Relaxed surfaces of IrAl3 (P63/mmc)

Miller indices refer to the conventional cell with roughly a = 4.3 Å, c = 7.7 Å. A slab's termination, or an adsorbate's site, needn't be the most stable one. Unless it was free, the lattice is the bulk crystal's, which may come from another functional.

A (0001) slab (12 Al and 4 Ir atoms), relaxed in RPBE:
16
Lattice="4.32 0 0 -2.16 3.7412 0 0 0 28.7602" pbc="T T F"
Al 2.16 1.247 7.203
Al 0 0 8.318
Ir 0 2.494 8.561
Al 2.16 1.247 9.824
Al 0 2.494 11.06
Al 0 0 12.399
Ir 2.16 1.247 12.432
Al 0 2.494 13.748
Al 2.16 1.247 15.013
Ir 0 2.494 16.329
Al 0 0 16.361
Al 2.16 1.247 17.7
Al 0 2.494 18.936
Ir 2.16 1.247 20.199
Al 0 0 20.443
Al 0 2.494 21.558

A (0001) slab with CO added as an adsorbate (36 Al, 1 C, 12 Ir and 1 O atoms), relaxed in RPBE with the first 24 atoms held:
50
Lattice="0 7.4825 0 -6.48 3.7412 0 0 0 28.7602" pbc="T T F"
Al -2.16 1.247 5.953
Al -4.32 4.988 5.953
Al 0 4.988 5.953
Al 0 0 7.068
Al -2.16 3.741 7.068
Al -4.32 7.482 7.068
Ir -4.32 2.494 7.311
Ir 0 2.494 7.311
Ir -2.16 6.235 7.311
Al -2.16 1.247 8.574
Al -4.32 4.988 8.574
Al 0 4.988 8.574
Al -4.32 2.494 9.81
Al 0 2.494 9.81
Al -2.16 6.235 9.81
Al 0 0 11.149
Al -2.16 3.741 11.149
Al -4.32 7.482 11.149
Ir -2.16 1.247 11.182
Ir -4.32 4.988 11.182
Ir 0 4.988 11.182
Al -4.32 2.494 12.498
Al 0 2.494 12.498
Al -2.16 6.235 12.498
Al -2.158 1.247 13.765
Al -4.322 4.989 13.765
Al 0 4.987 13.766
Al 0 0.001 15.116
Ir -4.32 2.494 15.087
Ir -0.001 2.494 15.064
Al -2.16 3.741 15.113
Ir -2.16 6.235 15.085
Al -4.321 7.482 15.115
Al -4.31 4.982 16.458
Al -0.001 4.997 16.459
Al -2.17 8.726 16.458
Al -6.479 6.233 17.643
Al -2.161 6.237 17.713
Al -4.322 9.976 17.717
Ir -2.125 1.267 18.956
Ir -0.002 4.947 18.957
Ir -4.356 5.01 18.954
Al -2.19 3.757 19.197
Al -4.294 7.499 19.2
Al 0 7.45 19.201
Al -0.002 2.496 20.226
Al -4.321 2.495 20.374
Al -2.162 6.235 20.365
C -6.463 6.204 22.224
O -6.447 6.177 23.379

A (0001) slab with CO added as an adsorbate (36 Al, 1 C, 12 Ir and 1 O atoms), relaxed in RPBE with the first 24 atoms held:
50
Lattice="0 7.4825 0 -6.48 3.7412 0 0 0 28.7602" pbc="T T F"
Al -2.16 1.247 5.953
Al -4.32 4.988 5.953
Al 0 4.988 5.953
Al 0 0 7.068
Al -2.16 3.741 7.068
Al -4.32 7.482 7.068
Ir -4.32 2.494 7.311
Ir 0 2.494 7.311
Ir -2.16 6.235 7.311
Al -2.16 1.247 8.574
Al -4.32 4.988 8.574
Al 0 4.988 8.574
Al -4.32 2.494 9.81
Al 0 2.494 9.81
Al -2.16 6.235 9.81
Al 0 0 11.149
Al -2.16 3.741 11.149
Al -4.32 7.482 11.149
Ir -2.16 1.247 11.182
Ir -4.32 4.988 11.182
Ir 0 4.988 11.182
Al -4.32 2.494 12.498
Al 0 2.494 12.498
Al -2.16 6.235 12.498
Al -2.188 1.263 13.781
Al -4.292 5.004 13.781
Al 0 4.958 13.788
Al 0 0.002 15.031
Ir 0 2.489 15.052
Ir -2.158 6.233 15.061
Ir -4.322 9.975 15.061
Al -2.156 3.74 15.191
Al -4.324 7.481 15.191
Al -4.395 4.929 16.463
Al 0 5.134 16.489
Al -2.085 8.67 16.463
Al 0 2.679 17.738
Al -4.161 2.42 17.849
Al -2.319 6.161 17.849
Al 0 7.479 18.555
Ir -2.109 1.24 18.93
Ir -4.371 4.981 18.93
Ir 0 5.001 18.975
Al -2.186 3.752 19.475
Al -4.294 7.494 19.475
Al 0 2.01 20.401
Al -1.494 6.589 20.581
Al -4.986 10.33 20.581
C 0 7.47 21.685
O 0 1.231 22.101

A (0001) slab (36 Al and 12 Ir atoms), relaxed in RPBE with the first 24 atoms held:
48
Lattice="0 7.4825 0 -6.48 3.7412 0 0 0 28.7602" pbc="T T F"
Al -2.16 1.247 5.953
Al -4.32 4.988 5.953
Al 0 4.988 5.953
Al 0 0 7.068
Al -2.16 3.741 7.068
Al -4.32 7.482 7.068
Ir -4.32 2.494 7.311
Ir 0 2.494 7.311
Ir -2.16 6.235 7.311
Al -2.16 1.247 8.574
Al -4.32 4.988 8.574
Al 0 4.988 8.574
Al -4.32 2.494 9.81
Al 0 2.494 9.81
Al -2.16 6.235 9.81
Al 0 0 11.149
Al -2.16 3.741 11.149
Al -4.32 7.482 11.149
Ir -2.16 1.247 11.182
Ir -4.32 4.988 11.182
Ir 0 4.988 11.182
Al -4.32 2.494 12.498
Al 0 2.494 12.498
Al -2.16 6.235 12.498
Al -2.145 1.239 13.777
Al -4.335 4.98 13.777
Al 0 5.007 13.777
Ir -4.274 2.469 15.056
Ir 0 2.549 15.055
Al -2.16 3.743 15.142
Ir -2.206 6.21 15.056
Al -4.32 7.484 15.142
Al 0 0.002 15.278
Al -2.03 1.174 16.469
Al -4.45 4.915 16.469
Al 0 5.145 16.47
Al -4.12 2.382 17.645
Al 0 2.728 17.642
Al -2.36 6.124 17.645
Al 0 0.004 18.219
Ir -2.146 1.244 18.989
Ir -4.334 4.985 18.989
Ir 0 5.006 18.992
Al -2.162 3.746 19.399
Al -4.318 7.487 19.399
Al 0 2.06 20.168
Al -4.708 2.723 20.171
Al -1.772 6.464 20.171
